Relaxed crystal structures

Tl4ZnTe3 (Iba2), relaxed in r2SCAN+rVV10:
{"group": "Iba2", "cell": {"a": 7.946, "b": 9.037, "c": 14.365}, "sites": [["Tl", "8c", 0.1287, 0.6519, 0.158], ["Tl", "8c", 0.1463, 0.6456, 0.8525], ["Zn", "4a", 0, 0, 0.0673], ["Te", "4a", 0, 0, 0.2501], ["Te", "8c", 0.2707, 0.877, 1.0043]]}
